Relaxed surfaces of MnRu3 (P63/mmc)

Miller indices refer to the conventional cell with roughly a = 5.3 Å, c = 4.2 Å. A slab's termination, or an adsorbate's site, needn't be the most stable one. Unless it was free, the lattice is the bulk crystal's, which may come from another functional.

A (0001) slab (6 Mn and 18 Ru atoms, net moment 8.4 μB), relaxed in RPBE:
24
Lattice="5.4143 0 0 -2.7072 4.6889 0 0 0 25.1078" pbc="T T F"
Mn 0 3.126 7.228
Ru 1.346 0.777 7.27
Ru 4.068 0.777 7.27
Ru 2.707 3.135 7.27
Ru 0 1.594 9.338
Mn 2.707 1.563 9.33
Ru -1.327 3.892 9.338
Ru 1.327 3.892 9.338
Ru 1.367 0.789 11.476
Ru 4.047 0.789 11.476
Mn 0 3.126 11.539
Ru 2.707 3.11 11.476
Ru 0 1.579 13.632
Mn 2.707 1.563 13.568
Ru -1.34 3.9 13.632
Ru 1.34 3.9 13.632
Ru 1.381 0.797 15.769
Ru 4.034 0.797 15.769
Mn 0 3.126 15.778
Ru 2.707 3.095 15.769
Ru 0 1.554 17.838
Ru -1.361 3.912 17.838
Ru 1.361 3.912 17.838
Mn 2.707 1.563 17.88

A (0001) slab with CO added as an adsorbate (1 C, 18 Mn, 1 O and 54 Ru atoms, net moment 24.4 μB), relaxed in RPBE with the first 36 atoms held:
74
Lattice="0 9.3779 0 -8.1215 4.6889 0 0 0 25.1078" pbc="T T F"
Ru -1.346 0.777 6.02
Mn -5.414 3.126 5.978
Ru -2.707 3.135 6.02
Mn 0 3.126 5.978
Ru -6.776 5.466 6.02
Ru -4.053 5.466 6.02
Ru -1.361 5.466 6.02
Ru -5.414 7.824 6.02
Mn -2.707 7.815 5.978
Ru 0 7.824 6.02
Ru -6.76 10.155 6.02
Ru -4.068 10.155 6.02
Mn -2.707 1.563 8.08
Ru 0 1.594 8.088
Ru -6.741 3.892 8.088
Ru -4.088 3.892 8.088
Ru -1.327 3.892 8.088
Mn -5.414 6.252 8.08
Ru -2.707 6.283 8.088
Mn 0 6.252 8.08
Ru -6.795 8.581 8.088
Ru -4.034 8.581 8.088
Ru -1.381 8.581 8.088
Ru -5.414 10.972 8.088
Ru -1.367 0.789 10.226
Ru -2.707 3.11 10.226
Ru -6.754 5.478 10.226
Ru -4.074 5.478 10.226
Ru -1.34 5.478 10.226
Ru -5.414 7.799 10.226
Ru 0 7.799 10.226
Ru -6.782 10.167 10.226
Ru -4.047 10.167 10.226
Mn -5.414 3.126 10.289
Mn 0 3.126 10.289
Mn -2.707 7.815 10.289
Mn -2.709 1.566 12.323
Mn -5.414 6.252 12.315
Mn -0.003 6.253 12.323
Ru 0.001 1.579 12.375
Ru -4.077 3.899 12.381
Ru -1.34 3.9 12.391
Ru -2.708 6.271 12.381
Ru -6.781 8.588 12.376
Ru -4.045 8.59 12.381
Ru -1.369 8.587 12.385
Ru -5.414 10.959 12.384
Ru -6.754 13.275 12.381
Ru -1.382 0.807 14.514
Ru -2.714 3.103 14.503
Ru -6.745 5.488 14.516
Ru -4.088 5.486 14.514
Ru -1.336 5.489 14.503
Mn -8.114 7.811 14.509
Ru -5.417 7.787 14.516
Ru -6.803 10.172 14.514
Ru -4.035 10.173 14.523
Ru -8.12 12.475 14.523
Mn -5.409 3.134 14.55
Mn -2.711 7.807 14.55
Mn -2.709 1.572 16.63
Ru -6.776 3.918 16.589
Ru -4.089 3.904 16.579
Ru -8.114 6.238 16.582
Mn -0.009 6.25 16.63
Mn -5.418 6.254 16.61
Ru -2.718 6.28 16.579
Ru -6.751 8.598 16.582
Ru -4.074 8.599 16.588
Ru -1.354 8.606 16.58
Ru -5.422 10.937 16.58
Ru -1.36 3.912 16.763
C -1.33 3.902 18.654
O -1.324 3.904 19.821

A (0001) slab with CO added as an adsorbate (1 C, 18 Mn, 1 O and 54 Ru atoms, net moment 25.7 μB), relaxed in RPBE with the first 36 atoms held:
74
Lattice="0 9.3779 0 -8.1215 4.6889 0 0 0 25.1078" pbc="T T F"
Ru -1.346 0.777 6.02
Mn -5.414 3.126 5.978
Ru -2.707 3.135 6.02
Mn 0 3.126 5.978
Ru -6.776 5.466 6.02
Ru -4.053 5.466 6.02
Ru -1.361 5.466 6.02
Ru -5.414 7.824 6.02
Mn -2.707 7.815 5.978
Ru 0 7.824 6.02
Ru -6.76 10.155 6.02
Ru -4.068 10.155 6.02
Mn -2.707 1.563 8.08
Ru 0 1.594 8.088
Ru -6.741 3.892 8.088
Ru -4.088 3.892 8.088
Ru -1.327 3.892 8.088
Mn -5.414 6.252 8.08
Ru -2.707 6.283 8.088
Mn 0 6.252 8.08
Ru -6.795 8.581 8.088
Ru -4.034 8.581 8.088
Ru -1.381 8.581 8.088
Ru -5.414 10.972 8.088
Ru -1.367 0.789 10.226
Ru -2.707 3.11 10.226
Ru -6.754 5.478 10.226
Ru -4.074 5.478 10.226
Ru -1.34 5.478 10.226
Ru -5.414 7.799 10.226
Ru 0 7.799 10.226
Ru -6.782 10.167 10.226
Ru -4.047 10.167 10.226
Mn -5.414 3.126 10.289
Mn 0 3.126 10.289
Mn -2.707 7.815 10.289
Mn -2.707 1.562 12.313
Mn -5.414 6.252 12.313
Mn 0 6.251 12.313
Ru -6.755 3.9 12.381
Ru -4.073 3.9 12.381
Ru -1.343 3.897 12.383
Ru -8.118 6.266 12.383
Ru -2.71 6.266 12.383
Ru -6.782 8.592 12.383
Ru -4.047 8.592 12.383
Ru -1.365 8.586 12.383
Ru -5.414 10.955 12.381
Ru -1.381 0.797 14.521
Mn -5.414 3.126 14.545
Ru -2.709 3.092 14.523
Mn 0 3.126 14.52
Ru -6.738 5.484 14.523
Ru -4.09 5.484 14.523
Ru -1.326 5.486 14.521
Ru -5.414 7.783 14.521
Mn -2.707 7.815 14.52
Ru -6.795 10.177 14.523
Ru -4.034 10.177 14.523
Ru -8.119 12.47 14.523
Ru -1.361 3.909 16.584
Ru -8.12 6.244 16.584
Ru -2.708 6.244 16.584
Mn -0.02 6.239 16.624
Mn -5.415 6.275 16.624
Ru -6.762 8.6 16.584
Ru -4.067 8.6 16.584
Ru -1.346 8.598 16.584
Mn -2.687 10.928 16.624
Ru -3.997 3.943 16.68
Ru -5.414 10.867 16.679
Ru -6.832 13.321 16.68
C -5.415 3.129 18.01
O -5.415 12.5 19.219
